Relaxed point defects in Mg3V2O8 (Cmce)

Each is one defect in a periodic cell, named by the atoms that it adds and removes. Nearby atoms may have rearranged, and its site needn't be the most stable one. Unless it was free, the lattice is the bulk crystal's, which may come from another functional.

One Mg vacancy (Mg47O128V32, charge -2), loosely relaxed in r2SCAN:
207
Lattice="0 11.4362 8.2922 0 11.4362 -8.2922 -12.0632 0 8.2922" pbc="T T T"
O 0 11.415 -6.134
O 0 8.555 -6.02
V 0 10.031 -5.11
Mg -2.998 11.434 -4.164
O -1.388 12.797 -4.155
Mg 0 5.718 -4.146
O -1.409 10.08 -4.12
V 0 12.819 -3.171
O -3.021 8.565 -2.257
O 0.001 14.291 -2.27
O 0 5.694 -2.111
Mg -4.524 9.892 -2.079
Mg -1.505 9.894 -2.085
O -3.017 11.413 -2.111
Mg -4.511 15.613 -2.077
Mg -1.499 15.615 -2.072
O 0 17.139 -2.111
O -3.019 5.691 -2.035
O -6.01 11.408 -2.046
O 0.001 11.412 -2.034
O -3.012 17.129 -2.032
O -6.033 8.56 -1.888
O 0 8.564 -1.871
O -3.008 14.289 -1.876
O 0.001 20.033 -1.85
V -6.028 7.095 -0.994
V 0 7.092 -0.99
V -8.965 12.836 -1.017
V -3.009 12.815 -0.992
V 0 18.555 -0.989
O -1.388 4.379 -0.001
Mg -3.009 5.709 0
O -7.411 7.054 -0.002
O -4.639 7.061 -0.003
O -1.391 7.062 -0.001
O -10.285 10.023 0.029
O -7.569 10.073 0.006
O -4.39 10.092 -0.003
O -1.625 10.093 -0.005
Mg -6.021 11.436 0
Mg 0 11.436 0
O -7.571 12.798 -0.007
O -4.392 12.781 0.003
O -1.626 12.779 0.005
O -10.287 12.852 -0.031
O -7.41 15.818 0.002
O -4.638 15.811 0.003
O -1.39 15.81 0.001
Mg -3.009 17.164 0
O -1.389 18.494 0
V 0 4.317 0.989
V -8.964 10.035 1.016
V -3.007 10.057 0.993
V -6.027 15.777 0.994
V 0.001 15.781 0.99
O 0 2.839 1.849
O -9.007 8.558 1.922
O -3.008 8.583 1.877
O -6.033 14.311 1.888
O 0.001 14.309 1.871
O -3.056 19.994 1.923
Mg -1.474 1.43 1.972
O -3.012 5.742 2.032
O -6.011 11.464 2.046
O 0 11.46 2.034
Mg -10.587 12.867 1.97
O -3.019 17.182 2.034
O -3.04 0.046 2.118
Mg -4.507 1.539 2.052
O 0 5.733 2.111
O -6.026 5.751 2.111
Mg -10.549 7.29 2.073
Mg -7.528 7.261 2.082
Mg -4.511 7.26 2.078
Mg -1.499 7.256 2.072
O -9.022 11.482 2.117
O -3.016 11.459 2.112
Mg -7.555 12.976 2.052
Mg -4.525 12.98 2.079
Mg -1.504 12.979 2.086
O -6.036 17.187 2.112
O 0 17.179 2.111
Mg -4.536 18.698 2.082
Mg -1.514 18.726 2.072
O -2.985 2.862 2.27
O -6.012 8.581 2.276
O 0 8.582 2.27
O -9.078 14.299 2.27
O -3.021 14.308 2.256
O -6.051 20.017 2.275
V -3.023 15.776 3.149
V -9.04 4.34 3.15
V -3.001 4.327 3.151
V -6.021 10.056 3.159
V 0.001 10.053 3.171
V -9.061 15.764 3.151
V -6.043 21.493 3.159
O -7.41 1.342 4.145
O -4.638 1.348 4.14
O -10.427 4.383 4.136
O -7.646 4.379 4.134
O -4.395 4.369 4.14
Mg -6.015 5.718 4.146
Mg 0 5.718 4.146
O -1.62 7.059 4.143
O -7.411 10.093 4.147
Mg -9.065 11.434 4.128
O -10.676 12.797 4.137
O -7.424 12.783 4.14
O -4.652 12.779 4.145
O -1.409 12.793 4.12
O -10.443 15.813 4.15
O -7.668 15.805 4.14
O -4.417 15.816 4.133
O -1.637 15.82 4.136
Mg -6.048 17.154 4.146
O -10.444 18.495 4.142
O -4.653 21.53 4.147
O -1.619 4.377 4.15
O -10.426 7.053 4.156
O -7.646 7.057 4.159
O -4.395 7.067 4.152
O -10.654 10.08 4.172
O -4.639 10.089 4.152
O -1.387 10.075 4.155
Mg -2.998 11.438 4.165
O -7.668 18.504 4.152
O -4.417 18.493 4.159
O -1.636 18.489 4.156
O -7.425 21.525 4.152
V -6.02 1.379 5.133
V -9.04 7.096 5.143
V -3.002 7.108 5.142
V -6.042 12.816 5.133
V 0.001 12.842 5.11
V -9.061 18.546 5.141
V -3.023 18.532 5.142
O -6.012 2.855 6.017
O -9.041 8.565 6.036
O -2.985 8.573 6.023
O -6.05 14.292 6.016
O 0.001 14.317 6.02
O -9.078 20.01 6.022
O 0 11.458 6.134
Mg -10.548 4.146 6.22
Mg -7.527 4.175 6.21
O -6.027 5.685 6.181
Mg -10.558 9.893 6.207
Mg -7.538 9.893 6.213
Mg -4.507 9.897 6.24
O -9.047 11.413 6.181
O -6.052 11.408 6.246
O -3.041 11.39 6.175
Mg -10.564 15.616 6.22
Mg -7.552 15.613 6.215
Mg -4.535 15.611 6.21
Mg -1.514 15.582 6.22
O -6.037 17.121 6.181
Mg -7.555 21.333 6.24
O -9.023 22.826 6.174
O -9.043 5.69 6.258
Mg -1.475 10.005 6.322
O -9.051 17.13 6.26
Mg -10.588 21.442 6.32
O -9.007 2.878 6.37
O -6.03 8.561 6.404
O -9.055 14.289 6.416
O -3.055 14.314 6.371
V -6.036 7.095 7.298
V -9.056 12.815 7.299
V -3.098 12.837 7.276
O -10.674 4.379 8.292
Mg -9.054 5.709 8.292
O -10.673 7.062 8.291
O -7.424 7.061 8.289
O -4.653 7.054 8.29
O -1.776 10.02 8.323
O -10.437 10.093 8.287
O -7.671 10.092 8.289
O -4.492 10.074 8.299
Mg -6.042 11.436 8.292
O -10.438 12.78 8.297
O -7.673 12.78 8.295
O -4.494 12.799 8.286
O -1.778 12.85 8.263
O -10.672 15.81 8.294
O -7.423 15.811 8.295
O -4.651 15.818 8.294
Mg -9.053 17.163 8.293
O -10.675 18.493 8.293
V -3.097 10.036 9.309
V -9.054 10.057 9.284
V -6.035 15.777 9.286
O -9.055 8.583 10.168
O -6.03 14.312 10.18
O -9.051 5.743 10.325
O -6.052 11.464 10.338
O -9.044 17.181 10.327
Mg -10.564 7.257 10.365
Mg -7.552 7.26 10.37
O -9.046 11.459 10.403
Mg -10.558 12.979 10.377
Mg -7.538 12.98 10.371
O -9.042 14.308 10.549
O -10.675 10.075 12.447
O -10.654 12.792 12.412
Mg -9.065 11.438 12.456
